Relaxed surfaces of PPd4Mg3 (P4/nmm)

Miller indices refer to the conventional cell with roughly a = 4.4 Å, c = 12.0 Å. A slab's termination, or an adsorbate's site, needn't be the most stable one. Unless it was free, the lattice is the bulk crystal's, which may come from another functional.

A (001) slab (6 Mg, 2 P and 8 Pd atoms), relaxed in RPBE:
16
Lattice="4.5106 0 0 0 4.5106 0 0 0 26.3128" pbc="T T F"
P 0 2.255 7.286
Pd 0 0 8.074
Pd 2.255 2.255 8.074
Mg 2.255 0 9.702
Mg 0 2.255 9.92
Pd 0 0 11.478
Pd 2.255 2.255 11.478
Mg 2.255 0 13.13
Mg 0 2.255 13.183
Pd 0 0 14.835
Pd 2.255 2.255 14.835
Mg 2.255 0 16.392
Mg 0 2.255 16.611
Pd 0 0 18.238
Pd 2.255 2.255 18.238
P 2.255 0 19.027

A (001) slab with H added as an adsorbate (1 H, 12 Mg, 4 P and 16 Pd atoms), relaxed in RPBE with the first 22 atoms held:
33
Lattice="4.5106 4.5106 0 -4.5106 4.5106 0 0 0 26.3128" pbc="T T F"
P 0 2.255 6.036
P 0 6.766 6.036
Pd 0 0 6.824
Pd -2.255 2.255 6.824
Pd 2.255 2.255 6.824
Pd 0 4.511 6.824
Mg -2.255 4.511 8.452
Mg 2.255 4.511 8.452
Mg 0 2.255 8.67
Mg 0 6.766 8.67
Pd 0 0 10.228
Pd -2.255 2.255 10.228
Pd 2.255 2.255 10.228
Pd 0 4.511 10.228
Mg 0 2.255 11.933
Mg -2.255 4.511 11.88
Mg 2.255 4.511 11.88
Mg 0 6.766 11.933
Pd 0 0 13.585
Pd -2.255 2.255 13.585
Pd 2.255 2.255 13.585
Pd 0 4.511 13.585
Mg -2.255 4.511 15.102
Mg 2.255 4.511 15.132
Mg 0 2.255 15.366
Mg 0 6.766 15.366
Pd -2.255 2.256 17.023
Pd -4.509 4.511 17.023
Pd -0.001 4.511 17.023
Pd -2.255 6.765 17.023
P -2.255 4.511 17.686
P 2.255 4.511 17.781
H 2.255 4.511 19.21

A (001) slab with H added as an adsorbate (1 H, 12 Mg, 4 P and 16 Pd atoms), relaxed in RPBE with the first 22 atoms held:
33
Lattice="4.5106 4.5106 0 -4.5106 4.5106 0 0 0 26.3128" pbc="T T F"
P 0 2.255 6.036
P 0 6.766 6.036
Pd 0 0 6.824
Pd -2.255 2.255 6.824
Pd 2.255 2.255 6.824
Pd 0 4.511 6.824
Mg -2.255 4.511 8.452
Mg 2.255 4.511 8.452
Mg 0 2.255 8.67
Mg 0 6.766 8.67
Pd 0 0 10.228
Pd -2.255 2.255 10.228
Pd 2.255 2.255 10.228
Pd 0 4.511 10.228
Mg 0 2.255 11.933
Mg -2.255 4.511 11.88
Mg 2.255 4.511 11.88
Mg 0 6.766 11.933
Pd 0 0 13.585
Pd -2.255 2.255 13.585
Pd 2.255 2.255 13.585
Pd 0 4.511 13.585
Mg -0.006 2.261 15.17
Mg -2.267 4.523 15.179
Mg 2.262 4.504 15.18
Mg 0.007 6.759 15.441
Pd -2.082 2.274 17.037
Pd -0.018 4.337 17.037
Pd -0.018 0.253 17.138
Pd 2.003 2.273 17.138
H 0.22 2.035 17.315
P -2.248 4.503 17.831
P 2.215 4.551 17.828

A (001) slab with H added as an adsorbate (1 H, 12 Mg, 4 P and 16 Pd atoms), relaxed in RPBE with the first 22 atoms held:
33
Lattice="4.5106 4.5106 0 -4.5106 4.5106 0 0 0 26.3128" pbc="T T F"
P 0 2.255 6.036
P 0 6.766 6.036
Pd 0 0 6.824
Pd -2.255 2.255 6.824
Pd 2.255 2.255 6.824
Pd 0 4.511 6.824
Mg -2.255 4.511 8.452
Mg 2.255 4.511 8.452
Mg 0 2.255 8.67
Mg 0 6.766 8.67
Pd 0 0 10.228
Pd -2.255 2.255 10.228
Pd 2.255 2.255 10.228
Pd 0 4.511 10.228
Mg 0 2.255 11.933
Mg -2.255 4.511 11.88
Mg 2.255 4.511 11.88
Mg 0 6.766 11.933
Pd 0 0 13.585
Pd -2.255 2.255 13.585
Pd 2.255 2.255 13.585
Pd 0 4.511 13.585
Mg 0 2.248 15.158
Mg -2.245 4.508 15.178
Mg 2.245 4.508 15.178
Mg 0 6.774 15.45
Pd 0 0.163 17.029
Pd -2.006 2.239 17.091
Pd 2.006 2.239 17.091
Pd 0 4.267 17.134
H 0 2.475 17.29
P -2.28 4.495 17.826
P 2.28 4.495 17.826
